Relaxed structures from a DFT study of a vacancy of N next to interstitial H in Si3N4 (P63/m); on the N site with 3 Si at a mean 1.74 Å

They can include metastable forms, forms that only their symmetry keeps from distorting, and reference structures, such as a clean host or a free molecule. Many lattices were held, and may come from another functional. Learned potentials proposed many of the starting structures, and made any amorphous part.

A supercell with the defect (1 H, 95 N and 72 Si atoms, charge -1, net moment 1 μB), relaxed in HSE06:
168
Lattice="0 -13.173 0 11.4082 -6.5865 0 -3.8027 6.5865 11.6245" pbc="T T T"
Si 9.388 -8.14 0.601
N 8.626 -15.359 0.727
Si 5.404 -14.694 0.718
Si 10.032 -14.341 0.732
N 5.219 -12.969 0.721
N 1.377 -11.202 0.732
N 8.978 -11.24 0.723
Si -0.211 -10.505 0.726
Si 7.416 -10.491 0.715
N 0.008 -8.789 0.732
N 4.864 -8.762 0.725
N 7.698 -8.797 0.693
Si 1.597 -8.106 0.73
Si 6.31 -7.763 0.714
N 1.414 -6.385 0.734
N 9.06 -6.384 0.722
N 5.181 -4.628 0.723
Si 3.594 -3.914 0.726
N 3.821 -2.199 0.727
Si 2.425 -1.172 0.742
N 1.062 -2.209 0.763
N 10.392 -17.58 2.184
Si 7.824 -15.858 2.185
N 6.244 -15.14 2.168
N 2.405 -13.375 2.19
N 10.003 -13.387 2.184
Si 5.191 -12.01 2.166
Si 2.218 -11.652 2.182
Si 9.825 -11.656 2.179
N 3.81 -10.969 2.171
N 6.592 -10.987 2.17
Si 4.034 -9.253 2.172
N 2.442 -8.554 2.18
N 10.062 -8.53 2.22
N 6.228 -6.802 2.168
Si 1.381 -5.43 2.181
Si 8.997 -5.448 2.171
Si 6.024 -5.079 2.173
N 0.004 -4.393 2.201
N 2.793 -4.421 2.18
N 7.613 -4.399 2.179
Si 0.216 -2.666 2.198
N 8.628 -15.355 3.643
Si 5.399 -14.685 3.61
Si 10.028 -14.331 3.641
N 5.213 -12.958 3.616
N 1.375 -11.199 3.633
N 8.98 -11.213 3.632
Si -0.212 -10.497 3.635
Si 7.402 -10.493 3.623
N 0.005 -8.781 3.636
N 7.614 -8.781 3.633
N 4.827 -8.75 3.631
Si 1.595 -8.105 3.63
Si 9.207 -8.097 3.629
Si 6.24 -7.74 3.626
N 1.409 -6.382 3.634
N 9.008 -6.372 3.642
N 5.18 -4.625 3.626
Si 3.596 -3.913 3.628
N 3.81 -2.195 3.622
Si 2.425 -1.156 3.639
N 1.036 -2.186 3.659
Si 5.176 -11.999 5.064
Si 2.207 -11.647 5.086
N 3.795 -10.962 5.069
N 6.586 -10.987 5.074
Si 4.012 -9.249 5.08
N 2.425 -8.551 5.087
N -1.416 -6.798 5.098
N 6.2 -6.791 5.082
Si 1.377 -5.43 5.083
Si 8.978 -5.425 5.09
Si -1.594 -5.071 5.088
Si 6.011 -5.065 5.086
N -0.005 -4.391 5.094
N 2.785 -4.417 5.079
N 7.598 -4.383 5.097
Si 0.205 -2.671 5.095
Si 7.811 -2.667 5.105
N -1.376 -1.958 5.101
N 6.229 -1.955 5.056
N 2.389 -0.198 5.088
N -1.022 2.178 5.089
N 5.182 -12.94 6.506
N 1.366 -11.201 6.54
N 8.976 -11.208 6.54
Si -0.222 -10.497 6.546
Si 7.395 -10.495 6.531
N -0.009 -8.782 6.543
N 4.814 -8.753 6.536
N 7.606 -8.78 6.536
Si 1.58 -8.107 6.537
Si 9.195 -8.094 6.546
Si 6.226 -7.741 6.534
N 1.397 -6.383 6.535
N 5.167 -4.624 6.538
Si 3.585 -3.907 6.533
N 1.011 -2.175 6.549
N 3.789 -2.191 6.505
Si 5.373 -1.49 6.49
Si 2.413 -1.153 6.537
N 8.61 -15.352 6.57
Si -1.399 -7.749 6.558
N 9 -6.367 6.55
N 6.2 -1.9 7.905
Si 5.182 -12.012 7.974
N 3.795 -10.971 7.98
N 6.587 -10.99 7.981
Si 4.002 -9.257 7.988
N 2.412 -8.558 7.992
N -1.427 -6.802 8.012
N 6.206 -6.799 7.987
Si 1.369 -5.436 7.988
Si -1.6 -5.077 7.998
Si 6.001 -5.075 7.996
N -0.011 -4.394 7.994
N 2.769 -4.42 7.978
N 7.579 -4.37 8.019
Si 0.203 -2.676 7.998
Si 7.749 -2.633 8.041
N -1.378 -1.963 7.999
N 2.389 -0.204 7.989
Si -2.448 1.173 8.005
Si 2.207 1.52 7.992
N -1.032 2.18 8
Si 7.395 -10.502 9.442
N 4.819 -8.767 9.438
N 7.612 -8.787 9.443
Si 1.564 -8.112 9.444
Si 6.227 -7.754 9.44
N 1.401 -6.383 9.442
N 5.133 -4.7 9.446
Si 3.58 -3.935 9.436
N 1.014 -2.173 9.445
N 3.786 -2.227 9.398
Si 5.39 -1.543 9.442
Si 2.43 -1.167 9.436
N 5.22 0.215 9.419
N 1.371 1.968 9.446
N -0.037 -8.784 9.453
Si -1.444 -7.75 9.481
N -2.43 -4.623 9.451
Si -2.209 -1.512 9.453
N -2.403 0.212 9.453
Si -0.22 2.67 9.453
N -2.908 4.492 9.529
H 6.273 -2.75 9.945
Si 5.192 -12.039 10.892
N 3.807 -10.986 10.894
N 6.588 -10.994 10.893
Si 4.014 -9.271 10.894
N 2.427 -8.561 10.886
N -1.402 -6.789 10.923
N 6.198 -6.824 10.898
Si 1.379 -5.432 10.895
Si -1.589 -5.069 10.906
Si 6.01 -5.105 10.897
N 0.001 -4.386 10.9
N 2.778 -4.414 10.897
N 7.585 -4.416 10.937
Si 0.226 -2.67 10.905
N -1.364 -1.965 10.904
N 2.422 -0.216 10.889
Si -2.435 1.166 10.91
Si 2.218 1.508 10.896
N -1.015 2.162 10.903
Si 7.607 -2.643 11.008
